Relaxed structures: amorphous Nb68La32 oxide

A learned potential made each cell by melting and quenching, and DFT then relaxed it at 0 K.

A cell of the glass, with its volume free (La10Nb22O70), relaxed in r2SCAN+rVV10:
102
Lattice="11.6288 0 0 0 11.6288 0 0 0 11.6288" pbc="T T T"
O 4.898 2.071 0.06
O 7.516 8.906 0.198
O 6.022 6.157 0.345
O 4.685 8.782 0.591
O 7.327 11.392 0.922
O 10.886 3.202 1.12
O 1.288 5.516 1.158
O 4.998 10.986 1.389
O 2.334 2.866 1.489
O 2.22 10.891 1.483
O 2.46 8.042 1.766
O 6.752 1.982 1.894
O 8.347 7.223 1.888
La 8.989 9.839 1.878
O 10.035 0.282 2.006
La 4.735 3.62 1.958
Nb 0.761 3.73 1.97
Nb 3.5 9.746 1.988
Nb 6.296 0.281 2.719
O 3.559 5.573 2.714
Nb 2 6.453 2.683
O 6.822 4.737 2.755
O 4.546 0.917 3.217
Nb 10.319 1.647 3.203
O 8.86 2.868 3.294
O 7.089 10.281 3.315
O 0.386 2.46 3.393
Nb 7.388 6.483 3.357
O 0.547 5.106 3.461
O 10.499 9.147 3.48
O 5.82 7.301 3.604
O 3.696 9.557 3.823
Nb 7.383 3.463 4.311
O 5.487 3.243 4.376
O 6.806 1.101 4.456
O 1.629 7.119 4.458
O 8.157 7.891 4.658
O 10.134 0.911 4.821
O 8.054 5.25 4.797
O 3.018 2.006 5.042
Nb 4.824 1.389 5.121
Nb 9.929 8.628 5.114
O 10.542 6.753 5.224
La 6.037 9.06 5.228
Nb 0.5 5.589 5.396
O 1.872 4.23 5.664
O 4.827 11.272 5.804
La 2.281 8.848 5.859
O 9.247 10.139 6.028
O 7.906 2.987 6.094
O 4.182 7.447 6.286
O 11.573 9.026 6.259
O 11.058 4.688 6.615
Nb 2.702 2.863 6.737
La 8.975 0.72 6.818
O 6.182 4.779 6.85
O 4.662 2.175 6.94
La 8.922 5.742 6.975
O 1.243 6.565 7.026
O 1.845 1.233 7.309
O 6.671 7.327 7.266
O 6.696 9.995 7.339
Nb 5.017 6.202 7.406
O 9.298 8.004 7.463
O 3.595 4.544 7.609
O 11.058 11.394 7.798
Nb 6.83 3.228 7.917
Nb 10.617 9.579 7.918
O 3.045 9.821 7.865
O 6.992 1.355 8.009
O 1.131 3.382 8.066
La 5.035 11.451 8.268
O 10.326 2.071 8.442
Nb 0.848 5.25 8.38
Nb 7.574 8.71 8.483
O 8.311 4.063 8.578
Nb 0.434 1.464 8.721
O 0.317 9.076 9.024
O 8.944 9.965 8.969
O 10.893 5.478 9.201
O 4.669 6.331 9.19
O 5.648 3.632 9.328
O 3.183 2.339 9.453
Nb 2.197 9.918 9.53
Nb 3.805 4.039 9.624
O 2.166 5.367 9.711
O 5.978 9.208 9.692
O 7.818 7.272 9.767
O 1.146 11.529 9.84
O 3.666 10.898 10.305
O 6.237 0.024 10.365
O 0.5 2.274 10.401
La 9.944 3.561 10.476
O 2.326 8.443 10.548
O 7.922 2.437 10.81
O 3.908 4.47 11.421
La 3.641 6.808 11.384
Nb 6.021 9.957 11.44
La 2.546 1.101 11.503
O 8.79 5.306 11.54
Nb 6.652 1.448 11.577
Nb 7.687 6.72 11.615
